Relaxed structures: Pnma PtSi(011) on Pnma PdSi(011)

1 cell of PtSi(011) on 1 of PdSi(011), with [100] along [100]; the film is strained by +1.3% and −0.2% in the plane and −0.4% along its normal. The learned potential PET-MAD placed the film on the substrate, for up to three pairs of terminations. DFT then relaxed up to 6 Å on each side of the interface, with the rest of the substrate held and the rest of the film rigid, and the same atoms of each slab alone.

The interface (16 Pd, 16 Pt and 32 Si atoms), relaxed in r2SCAN+rVV10:
64
Lattice="5.5992 0 0 0 7.0309 0 0 0 35.84" pbc="T T F"
Si 1.859 0.62 6.627
Si 0.947 4.138 6.633
Pd 2.796 2.75 7.375
Pd 0.005 6.267 7.37
Pd 0.07 2.05 7.655
Pd 2.732 5.567 7.662
Si 3.797 0.632 8.255
Si 4.603 4.146 8.258
Si 1.812 2.096 9.443
Si 0.988 5.612 9.442
Pd 5.57 0.695 10.208
Pd 2.829 4.213 10.213
Pd 2.793 0.045 10.514
Pd 0.007 3.559 10.511
Si 3.771 2.152 11.288
Si 4.629 5.666 11.29
Si 1.005 0.178 12.371
Si 1.795 3.693 12.373
Pd 5.571 2.268 13.121
Pd 2.828 5.783 13.122
Pd 2.775 1.653 13.505
Pd 0.025 5.168 13.506
Si 4.608 0.232 14.256
Si 3.791 3.747 14.257
Si 0.975 1.781 15.312
Si 1.825 5.297 15.313
Pd 2.808 0.363 16.113
Pd 5.591 3.878 16.113
Pd 2.795 3.264 16.454
Pd 0.005 6.779 16.453
Si 4.609 1.851 17.241
Si 3.79 5.367 17.243
Si 1.801 0.007 18.299
Si 0.999 3.522 18.299
Pt 2.766 2.093 19.105
Pt 0.034 5.606 19.102
Pt 5.564 1.512 19.473
Pt 2.835 5.03 19.478
Si 3.802 0.091 20.286
Si 4.597 3.604 20.283
Si 1.8 1.885 21.341
Si 1 5.398 21.339
Pt 0.036 0.459 22.178
Pt 2.764 3.977 22.185
Pt 5.566 3.388 22.51
Pt 2.833 6.907 22.517
Si 3.803 1.963 23.331
Si 4.597 5.476 23.326
Si 0.993 0.249 24.407
Si 1.808 3.765 24.411
Pt 0.023 2.33 25.273
Pt 2.774 5.852 25.283
Pt 2.804 1.746 25.523
Pt 5.595 5.255 25.514
Si 4.564 0.298 26.38
Si 3.835 3.816 26.383
Si 1.023 2.027 27.554
Si 1.776 5.541 27.556
Pt 2.835 0.582 28.284
Pt 5.557 4.097 28.274
Pt 2.802 3.482 28.499
Pt 5.592 6.997 28.495
Si 4.625 2.055 29.3
Si 3.774 5.571 29.299

The slab of Pnma PdSi(011) alone (16 Pd and 16 Si atoms), relaxed in r2SCAN+rVV10:
32
Lattice="5.5992 0 0 0 7.0309 0 0 0 24" pbc="T T F"
Si 1.859 0.62 6.804
Si 0.947 4.138 6.81
Pd 0.005 6.267 7.547
Pd 2.796 2.75 7.553
Pd 0.07 2.05 7.832
Pd 2.732 5.567 7.839
Si 3.797 0.632 8.431
Si 4.603 4.146 8.435
Si 1.812 2.096 9.62
Si 0.988 5.612 9.619
Pd 5.57 0.695 10.385
Pd 2.829 4.213 10.39
Pd 2.793 0.045 10.691
Pd 0.007 3.559 10.688
Si 3.771 2.152 11.465
Si 4.629 5.666 11.467
Si 1.006 0.213 12.568
Si 1.794 3.729 12.569
Pd 5.584 2.294 13.361
Pd 2.815 5.81 13.362
Pd 2.774 1.683 13.655
Pd 0.027 5.199 13.656
Si 4.581 0.261 14.421
Si 3.819 3.776 14.421
Si 0.993 1.714 15.644
Si 1.808 5.23 15.645
Pd 2.857 0.296 16.258
Pd 5.542 3.811 16.258
Pd 2.821 3.104 16.467
Pd 5.579 6.62 16.467
Si 4.649 1.698 17.318
Si 3.751 5.214 17.318

The strained slab of Pnma PtSi(011) alone (16 Pt and 16 Si atoms), relaxed in r2SCAN+rVV10:
32
Lattice="5.5992 0 0 0 7.0309 0 0 0 24" pbc="T T F"
Si 1.791 0.146 6.465
Si 1.015 3.662 6.465
Pt 2.776 2.224 7.412
Pt 0.03 5.739 7.41
Pt 0.038 1.577 7.604
Pt 2.768 5.093 7.608
Si 3.805 0.142 8.264
Si 4.601 3.658 8.261
Si 1.742 1.853 9.487
Si 1.063 5.367 9.486
Pt 0.036 0.392 10.371
Pt 2.769 3.909 10.376
Pt 5.551 3.322 10.584
Pt 2.853 6.84 10.591
Si 3.805 1.881 11.436
Si 4.6 5.396 11.432
Si 0.997 0.148 12.533
Si 1.811 3.664 12.538
Pt 0.027 2.229 13.4
Pt 2.777 5.751 13.409
Pt 2.807 1.645 13.649
Pt 5.598 5.154 13.64
Si 4.568 0.197 14.507
Si 3.839 3.715 14.51
Si 1.026 1.926 15.681
Si 1.779 5.441 15.682
Pt 2.839 0.481 16.411
Pt 5.56 3.996 16.401
Pt 2.806 3.381 16.625
Pt 5.596 6.896 16.622
Si 4.629 1.955 17.426
Si 3.778 5.47 17.426
